Relaxed structures: Pnma Ni2Si(100) on Fm-3m Rh(110)

2 cells of Ni2Si(100) on 5 of Rh(110), with [010] along [001]; the film is strained by +2.6% and −4.1% in the plane and +1.1% along its normal. The learned potential PET-MAD placed the film on the substrate, for up to three pairs of terminations. DFT then relaxed up to 6 Å on each side of the interface, with the rest of the substrate held and the rest of the film rigid, and the same atoms of each slab alone.

The interface (40 Ni, 45 Rh and 20 Si atoms), relaxed in r2SCAN+rVV10:
105
Lattice="0 3.7945 0 -13.4156 0 0 0 0 38.4" pbc="T T F"
Rh -13.41 3.792 7.577
Rh -10.727 3.792 7.577
Rh -8.044 3.792 7.577
Rh -5.361 3.792 7.577
Rh -2.678 3.792 7.577
Rh -12.072 1.897 8.78
Rh -9.389 1.897 8.78
Rh -6.706 1.897 8.78
Rh -4.023 1.897 8.78
Rh -1.34 1.897 8.78
Rh -13.414 0.001 10.139
Rh -10.731 0.001 10.139
Rh -8.047 0.001 10.139
Rh -5.364 0.001 10.139
Rh -2.681 0.001 10.139
Rh -12.074 1.897 11.51
Rh -9.39 1.897 11.51
Rh -6.707 1.897 11.51
Rh -4.024 1.897 11.51
Rh -1.341 1.897 11.51
Rh -10.732 0 12.806
Rh -8.049 0 12.806
Rh -5.366 0 12.806
Rh -2.683 0 12.806
Rh 0 0 12.806
Rh -6.71 1.897 14.147
Rh -4.029 1.897 14.127
Rh -1.337 1.897 14.126
Rh -12.061 1.897 14.162
Rh -9.398 1.898 14.166
Rh -13.413 0 15.454
Rh -8.047 0 15.473
Rh -5.36 0 15.532
Rh -2.689 0 15.457
Rh -10.735 0 15.558
Rh -12.083 1.897 16.848
Rh -6.689 1.897 16.817
Rh -4.037 1.897 16.821
Rh -1.318 1.897 16.758
Rh -9.427 1.897 16.905
Rh -8.039 0 18.007
Rh -2.676 0 18.072
Rh -0.02 0 18.11
Rh -5.323 0 18.317
Rh -10.78 0 18.434
Si -3.626 1.897 19.333
Ni -1.386 1.898 19.294
Ni -8.057 1.897 19.384
Ni -12.428 1.897 19.674
Si -10.229 1.897 19.79
Ni -5.66 1.897 20.101
Si -6.882 0 20.191
Si -0.261 3.794 20.399
Ni -9.104 0 20.579
Ni -2.518 0.001 20.564
Ni -11.516 0 21.177
Ni -4.819 0 21.304
Ni -0.819 1.897 21.642
Ni -7.56 1.897 21.698
Ni -3.282 1.898 22.063
Ni -9.976 1.898 22.151
Si -12.145 1.897 22.485
Si -5.443 1.897 22.512
Si -8.817 0 22.806
Si -2.126 3.794 22.765
Ni -13.314 3.793 23.071
Ni -6.612 3.794 23.124
Ni -10.931 0.002 23.694
Ni -4.204 0.002 23.712
Ni -1.486 1.896 24.024
Ni -8.193 1.896 24.059
Ni -12.498 1.894 24.793
Ni -5.79 1.894 24.793
Si -10.277 1.9 24.974
Si -3.569 1.9 24.974
Si -6.923 0.003 25.33
Si -0.215 0.003 25.33
Ni -9.144 3.792 25.509
Ni -2.436 3.792 25.509
Ni -11.486 0.001 26.193
Ni -4.779 0.001 26.193
Ni -7.7 1.901 26.508
Ni -0.992 1.901 26.508
Ni -10.034 1.905 27.244
Ni -3.326 1.905 27.244
Si -12.256 1.901 27.342
Si -5.549 1.901 27.342
Si -8.923 0.009 27.84
Si -2.215 0.009 27.84
Ni -13.406 0.004 27.897
Ni -6.698 0.004 27.897
Ni -11.067 0.008 28.612
Ni -4.359 0.008 28.612
Ni -8.161 1.906 29.03
Ni -1.453 1.906 29.03
Ni -12.513 1.906 29.605
Ni -5.805 1.906 29.605
Ni -9.174 0.008 30.218
Si -6.968 0.01 30.201
Ni -2.466 0.008 30.218
Si -0.26 0.01 30.201
Si -10.354 1.906 30.286
Si -3.646 1.906 30.286
Ni -11.549 0.008 30.93
Ni -4.841 0.008 30.93

The strained slab of Pnma Ni2Si(100) alone (40 Ni and 20 Si atoms), relaxed in r2SCAN+rVV10:
60
Lattice="0 3.7945 0 -13.4156 0 0 0 0 25.6" pbc="T T F"
Ni -8.209 1.897 6.944
Ni -1.502 1.898 6.944
Si -7.019 0 7.526
Si -0.311 0 7.526
Ni -12.539 1.898 7.694
Si -10.327 1.897 7.651
Ni -5.831 1.897 7.694
Si -3.619 1.898 7.652
Ni -9.19 0 8.249
Ni -2.483 0 8.249
Ni -11.546 0 8.863
Ni -4.839 0 8.863
Ni -7.688 1.897 9.295
Ni -0.98 1.898 9.295
Ni -10.058 1.898 9.947
Ni -3.351 1.898 9.947
Si -12.278 1.897 10.095
Si -5.571 1.897 10.095
Si -8.862 0 10.472
Si -2.154 0 10.472
Ni -13.367 3.794 10.736
Ni -6.659 3.794 10.736
Ni -10.987 0.001 11.39
Ni -4.279 0.001 11.39
Ni -8.194 1.896 11.716
Ni -1.487 1.896 11.716
Ni -12.512 1.894 12.45
Ni -5.804 1.894 12.45
Si -10.291 1.9 12.632
Si -3.583 1.9 12.632
Si -6.937 0.003 12.988
Si -0.229 0.003 12.988
Ni -9.158 3.792 13.167
Ni -2.45 3.792 13.167
Ni -11.5 0.001 13.851
Ni -4.793 0.001 13.851
Ni -7.714 1.901 14.165
Ni -1.006 1.901 14.165
Ni -10.047 1.905 14.902
Ni -3.34 1.905 14.902
Si -12.27 1.901 15
Si -5.562 1.901 15
Si -8.937 0.008 15.498
Si -2.229 0.008 15.498
Ni -6.712 0.004 15.555
Ni -0.004 0.004 15.555
Ni -11.081 0.007 16.269
Ni -4.373 0.007 16.269
Ni -8.175 1.906 16.688
Ni -1.467 1.906 16.688
Ni -12.527 1.906 17.263
Ni -5.819 1.906 17.263
Ni -9.188 0.008 17.876
Si -6.982 0.009 17.859
Ni -2.48 0.008 17.876
Si -0.274 0.009 17.859
Si -10.368 1.906 17.944
Si -3.66 1.906 17.944
Ni -11.562 0.008 18.588
Ni -4.855 0.008 18.588

The interface (40 Ni, 45 Rh and 20 Si atoms), relaxed in r2SCAN+rVV10:
105
Lattice="0 3.7945 0 -13.4156 0 0 0 0 38.4" pbc="T T F"
Rh -13.41 3.792 7.547
Rh -10.727 3.792 7.547
Rh -8.044 3.792 7.547
Rh -5.361 3.792 7.547
Rh -2.678 3.792 7.547
Rh -12.072 1.897 8.75
Rh -9.389 1.897 8.75
Rh -6.706 1.897 8.75
Rh -4.023 1.897 8.75
Rh -1.34 1.897 8.75
Rh -13.414 0.001 10.11
Rh -10.731 0.001 10.11
Rh -8.047 0.001 10.11
Rh -5.364 0.001 10.11
Rh -2.681 0.001 10.11
Rh -12.074 1.897 11.48
Rh -9.39 1.897 11.48
Rh -6.707 1.897 11.48
Rh -4.024 1.897 11.48
Rh -1.341 1.897 11.48
Rh -10.732 0 12.776
Rh -8.049 0 12.776
Rh -5.366 0 12.776
Rh -2.683 0 12.776
Rh 0 0 12.776
Rh -12.073 1.897 14.117
Rh -9.394 1.897 14.128
Rh -6.713 1.897 14.109
Rh -4.02 1.897 14.107
Rh -1.321 1.897 14.123
Rh -2.685 0 15.402
Rh -5.365 3.794 15.423
Rh -10.733 0 15.482
Rh 0.001 0 15.527
Rh -8.053 3.794 15.497
Rh -9.379 1.897 16.822
Rh -6.699 1.897 16.788
Rh -4.008 1.897 16.77
Rh -1.368 1.897 16.788
Rh -12.085 1.897 16.86
Rh -5.349 3.794 18.04
Rh -2.688 3.794 18.028
Rh -10.733 3.794 18.105
Rh -7.994 3.793 18.154
Rh -0.052 3.794 18.324
Si -12.562 1.896 19.395
Si -5.975 1.896 19.426
Ni -1.613 1.896 19.536
Ni -8.273 1.896 19.754
Si -9.502 3.793 20.081
Si -2.83 3.793 20.256
Ni -11.755 3.793 20.377
Ni -5.049 3.793 20.486
Ni -7.378 3.792 20.991
Ni -0.672 3.792 20.959
Ni -10.301 1.896 21.268
Ni -3.577 1.896 21.322
Ni -12.662 1.894 21.908
Ni -5.965 1.894 21.968
Si -8.179 1.895 22.132
Si -1.447 1.895 22.106
Si -11.54 3.792 22.592
Ni -9.322 3.793 22.723
Si -4.839 3.792 22.673
Ni -2.588 3.793 22.731
Ni -0.228 3.791 23.432
Ni -6.969 3.791 23.451
Ni -10.828 1.895 23.752
Ni -4.103 1.895 23.777
Ni -8.444 1.892 24.433
Ni -1.722 1.891 24.423
Si -12.938 1.891 24.647
Si -6.237 1.891 24.644
Si -9.574 0.002 25.017
Si -2.866 0.002 25.017
Ni -11.795 3.791 25.196
Ni -5.087 3.791 25.196
Ni -7.438 3.757 25.929
Ni -0.73 3.757 25.929
Ni -10.277 1.896 26.201
Ni -3.569 1.896 26.201
Ni -12.655 1.877 26.901
Ni -5.947 1.877 26.901
Si -8.166 1.875 27.185
Si -1.458 1.875 27.185
Si -11.519 3.777 27.474
Si -4.811 3.777 27.474
Ni -9.292 3.777 27.777
Ni -2.584 3.777 27.777
Ni -6.923 3.772 28.358
Ni -0.216 3.772 28.358
Ni -10.729 1.879 28.591
Ni -4.021 1.879 28.591
Ni -8.343 1.878 29.482
Ni -1.635 1.878 29.482
Ni -11.67 3.776 29.853
Ni -4.962 3.776 29.853
Si -12.821 1.879 30.113
Si -6.113 1.879 30.113
Si -9.45 3.776 30.163
Si -2.743 3.776 30.163
Ni -7.277 3.775 30.743
Ni -0.569 3.775 30.743
Ni -10.49 1.879 30.924
Ni -3.782 1.879 30.924

The strained slab of Pnma Ni2Si(100) alone (40 Ni and 20 Si atoms), relaxed in r2SCAN+rVV10:
60
Lattice="0 3.7945 0 -13.4156 0 0 0 0 25.6" pbc="T T F"
Ni -8.351 1.889 7.234
Ni -1.643 1.889 7.235
Si -12.801 1.89 7.258
Si -6.093 1.89 7.259
Si -9.503 3.786 7.625
Si -2.795 3.786 7.625
Ni -11.729 3.787 7.672
Ni -5.021 3.787 7.672
Ni -7.302 3.786 8.373
Ni -0.594 3.786 8.373
Ni -10.414 1.89 8.633
Ni -3.706 1.89 8.633
Ni -12.728 1.887 9.555
Si -8.243 1.889 9.569
Ni -6.02 1.887 9.555
Si -1.536 1.889 9.569
Si -11.561 3.784 9.968
Si -4.853 3.784 9.968
Ni -9.33 3.786 10.126
Ni -2.622 3.786 10.126
Ni -6.983 3.783 10.912
Ni -0.275 3.783 10.912
Ni -10.829 1.888 11.181
Ni -4.121 1.888 11.181
Ni -8.456 1.883 11.875
Ni -1.748 1.883 11.875
Si -12.95 1.883 12.105
Si -6.242 1.883 12.105
Si -9.581 3.788 12.468
Si -2.873 3.788 12.468
Ni -11.802 3.782 12.647
Ni -5.094 3.782 12.647
Ni -7.445 3.748 13.38
Ni -0.737 3.748 13.38
Ni -10.284 1.888 13.652
Ni -3.576 1.888 13.652
Ni -12.662 1.868 14.352
Ni -5.955 1.868 14.352
Si -8.173 1.867 14.635
Si -1.465 1.867 14.635
Si -11.526 3.768 14.925
Si -4.818 3.768 14.925
Ni -9.299 3.768 15.227
Ni -2.591 3.768 15.227
Ni -6.931 3.764 15.809
Ni -0.223 3.764 15.809
Ni -10.736 1.871 16.042
Ni -4.028 1.871 16.042
Ni -8.35 1.869 16.932
Ni -1.642 1.869 16.932
Ni -11.677 3.767 17.303
Ni -4.97 3.767 17.303
Si -12.828 1.87 17.564
Si -6.121 1.87 17.564
Si -9.458 3.768 17.613
Si -2.75 3.768 17.613
Ni -7.284 3.766 18.194
Ni -0.577 3.766 18.194
Ni -10.497 1.87 18.374
Ni -3.789 1.87 18.374

The interface (40 Ni, 45 Rh and 20 Si atoms), relaxed in r2SCAN+rVV10:
105
Lattice="0 3.7945 0 -13.4156 0 0 0 0 38.4" pbc="T T F"
Rh -13.41 3.792 7.556
Rh -10.727 3.792 7.556
Rh -8.044 3.792 7.556
Rh -5.361 3.792 7.556
Rh -2.678 3.792 7.556
Rh -12.072 1.897 8.759
Rh -9.389 1.897 8.759
Rh -6.706 1.897 8.759
Rh -4.023 1.897 8.759
Rh -1.34 1.897 8.759
Rh -13.414 0.001 10.118
Rh -10.731 0.001 10.118
Rh -8.047 0.001 10.118
Rh -5.364 0.001 10.118
Rh -2.681 0.001 10.118
Rh -12.074 1.897 11.489
Rh -9.39 1.897 11.489
Rh -6.707 1.897 11.489
Rh -4.024 1.897 11.489
Rh -1.341 1.897 11.489
Rh -10.732 0 12.784
Rh -8.049 0 12.784
Rh -5.366 0 12.784
Rh -2.683 0 12.784
Rh 0 0 12.784
Rh -12.079 1.897 14.137
Rh -9.394 1.897 14.124
Rh -6.713 1.898 14.102
Rh -4.014 1.897 14.114
Rh -1.34 1.897 14.144
Rh -5.355 0 15.407
Rh -13.409 0 15.502
Rh -10.736 0 15.457
Rh -8.05 0 15.485
Rh -2.663 0 15.526
Rh -9.385 1.897 16.82
Rh -6.735 1.897 16.754
Rh -4.024 1.897 16.825
Rh -1.316 1.897 16.847
Rh -12.06 1.897 16.86
Rh -5.443 0 17.951
Rh -10.627 0 18.059
Rh -13.403 0 18.194
Rh -8.052 0 18.23
Rh -2.74 0 18.252
Ni -6.627 1.897 19.255
Si -3.802 1.897 19.439
Ni -1.367 1.897 19.476
Ni -11.749 3.793 20.073
Ni -4.926 3.794 20.204
Ni -9.342 3.793 20.447
Si -7.125 0 20.599
Si -0.512 3.794 20.55
Si -10.52 1.896 20.668
Ni -2.691 3.794 20.801
Ni -12.731 1.896 21.264
Ni -5.754 1.896 21.448
Ni -8.325 1.896 21.84
Ni -1.62 1.896 21.992
Ni -11.03 3.793 22.336
Ni -4.394 3.793 22.503
Ni -6.772 3.794 22.93
Ni -0.053 3.794 22.879
Si -8.959 3.793 23.164
Si -2.267 3.793 23.177
Si -12.274 1.896 23.459
Si -5.57 1.896 23.611
Ni -10.075 1.895 23.817
Ni -3.36 1.895 23.863
Ni -7.705 1.899 24.436
Ni -0.955 1.899 24.438
Ni -11.659 3.791 24.744
Ni -4.954 3.792 24.834
Ni -9.256 3.791 25.53
Ni -2.548 3.791 25.53
Si -7.034 0.003 25.712
Si -0.327 0.003 25.712
Si -10.389 1.9 26.068
Si -3.681 1.9 26.068
Ni -12.613 1.892 26.259
Ni -5.905 1.892 26.259
Ni -8.238 1.898 26.944
Ni -1.53 1.898 26.944
Ni -11.2 0.002 27.212
Ni -4.492 0.002 27.212
Ni -6.804 0.004 28.044
Ni -0.096 0.004 28.044
Si -9.04 0.002 28.082
Si -2.333 0.002 28.082
Ni -10.174 1.899 28.534
Ni -3.466 1.899 28.534
Si -12.414 1.901 28.608
Si -5.706 1.901 28.608
Ni -7.885 1.899 29.475
Ni -1.177 1.899 29.475
Ni -11.483 0.003 29.717
Ni -4.775 0.003 29.717
Ni -9.197 0.003 30.38
Ni -2.489 0.003 30.38
Si -6.964 0.002 30.53
Si -0.256 0.002 30.53
Si -10.311 1.9 30.834
Si -3.603 1.9 30.834
Ni -12.548 1.899 30.933
Ni -5.84 1.899 30.933

The strained slab of Pnma Ni2Si(100) alone (40 Ni and 20 Si atoms), relaxed in r2SCAN+rVV10:
60
Lattice="0 3.7945 0 -13.4156 0 0 0 0 25.6" pbc="T T F"
Ni -7.969 1.893 7.121
Ni -1.262 1.893 7.121
Ni -11.374 3.791 7.363
Ni -4.666 3.791 7.363
Si -6.867 3.791 7.734
Si -0.159 3.791 7.734
Si -10.232 1.893 7.946
Si -3.524 1.893 7.946
Ni -9.057 3.79 8.254
Ni -2.349 3.791 8.254
Ni -12.51 1.893 8.513
Ni -5.802 1.893 8.513
Ni -8.231 1.893 9.508
Ni -1.523 1.893 9.508
Ni -10.975 3.789 9.786
Ni -4.267 3.789 9.786
Ni -13.409 3.79 10.135
Ni -6.701 3.79 10.135
Si -8.884 3.79 10.684
Si -2.176 3.79 10.684
Si -12.231 1.892 10.766
Si -5.523 1.892 10.767
Ni -10.048 1.892 11.31
Ni -3.34 1.891 11.31
Ni -7.578 1.896 11.874
Ni -0.87 1.896 11.874
Ni -11.694 3.788 12.162
Ni -4.986 3.788 12.162
Ni -9.25 3.788 12.978
Ni -2.542 3.788 12.978
Si -7.029 3.793 13.159
Si -0.321 3.793 13.159
Si -10.383 1.897 13.515
Si -3.675 1.897 13.515
Ni -12.608 1.888 13.707
Ni -5.9 1.888 13.707
Ni -8.232 1.894 14.392
Ni -1.524 1.894 14.392
Ni -11.194 3.792 14.659
Ni -4.487 3.792 14.659
Ni -6.799 0 15.491
Ni -0.091 0 15.491
Si -9.035 3.793 15.529
Si -2.327 3.793 15.529
Ni -10.169 1.896 15.981
Ni -3.461 1.896 15.981
Si -12.408 1.897 16.055
Si -5.701 1.897 16.055
Ni -7.879 1.896 16.922
Ni -1.171 1.896 16.922
Ni -11.477 3.794 17.164
Ni -4.769 3.794 17.164
Ni -9.191 3.793 17.828
Ni -2.484 3.793 17.828
Si -6.958 3.792 17.977
Si -0.251 3.792 17.977
Si -10.306 1.896 18.282
Si -3.598 1.896 18.282
Ni -12.542 1.895 18.381
Ni -5.834 1.895 18.381
